Relaxed crystal structures

SrAuBi (P63mc), relaxed in r2SCAN+rVV10:
{"group": "P6_3mc", "cell": {"a": 4.829, "c": 8.66}, "sites": [["Sr", "2a", 0, 0, 0], ["Au", "2b", "1/3", "2/3", 0.2284], ["Bi", "2b", "1/3", "2/3", 0.7601]]}

BaAuH (P63/mmc), relaxed in r2SCAN+rVV10:
{"group": "P6_3/mmc", "cell": {"a": 5.279, "c": 5.508}, "sites": [["Ba", "2c", "1/3", "2/3", 0.25], ["Au", "2a", 0, 0, 0], ["H", "2d", "1/3", "2/3", 0.75]]}

Ba2Au (P63mc), relaxed in r2SCAN+rVV10:
{"group": "P6_3mc", "cell": {"a": 4.719, "c": 15.186}, "sites": [["Ba", "2a", 0, 0, 0.128], ["Au", "2b", "1/3", "2/3", 0.0119], ["Ba", "2b", "1/3", "2/3", 0.3954]]}

BaLaAu (P63mc), relaxed in r2SCAN+rVV10:
{"group": "P6_3mc", "cell": {"a": 4.414, "c": 14.45}, "sites": [["La", "2a", 0, 0, 0.118], ["Au", "2b", "1/3", "2/3", 0.0099], ["Ba", "2b", "1/3", "2/3", 0.3635]]}

AuPb2 (P63mc), relaxed in r2SCAN+rVV10:
{"group": "P6_3mc", "cell": {"a": 3.72, "c": 13.431}, "sites": [["Pb", "2a", 0, 0, 0.149], ["Au", "2b", "1/3", "2/3", 0.0021], ["Pb", "2b", "1/3", "2/3", 0.355]]}

AuPbSn (P63mc), relaxed in r2SCAN+rVV10:
{"group": "P6_3mc", "cell": {"a": 4.432, "c": 9.509}, "sites": [["Sn", "2a", 0, 0, 0.123], ["Au", "2b", "1/3", "2/3", 0.0151], ["Pb", "2b", "1/3", "2/3", 0.3615]]}

AuSn2 (P63mc), relaxed in r2SCAN+rVV10:
{"group": "P6_3mc", "cell": {"a": 4.442, "c": 8.666}, "sites": [["Sn", "2a", 0, 0, 0.134], ["Au", "2b", "1/3", "2/3", 0.0001], ["Sn", "2b", "1/3", "2/3", 0.3663]]}

AuPbSn (P63mc), relaxed in r2SCAN+rVV10:
{"group": "P6_3mc", "cell": {"a": 4.524, "c": 8.771}, "sites": [["Pb", "2a", 0, 0, 0.149], ["Au", "2b", "1/3", "2/3", -0.0146], ["Sn", "2b", "1/3", "2/3", 0.379]]}

AuPbGe (P63mc), relaxed in r2SCAN+rVV10:
{"group": "P6_3mc", "cell": {"a": 4.314, "c": 8.728}, "sites": [["Pb", "2a", 0, 0, 0.1946], ["Au", "2b", "1/3", "2/3", -0.0087], ["Ge", "2b", "1/3", "2/3", 0.4274]]}

AuPbSn (P63mc), relaxed in r2SCAN+rVV10:
{"group": "P6_3mc", "cell": {"a": 4.317, "c": 11.099}, "sites": [["Au", "2a", 0, 0, 0], ["Pb", "2b", "1/3", "2/3", 0.1286], ["Sn", "2b", "1/3", "2/3", 0.4033]]}
